Relaxed crystal structures

PbCeN (P4/nmm), relaxed in r2SCAN:
{"group": "P4/nmm", "origin": 2, "cell": {"a": 4.08, "c": 8.158}, "sites": [["Pb", "2c", 0.25, 0.25, 0.4146], ["Ce", "2c", 0.25, 0.25, 0.8721], ["N", "2a", 0.75, 0.25, 0]]}
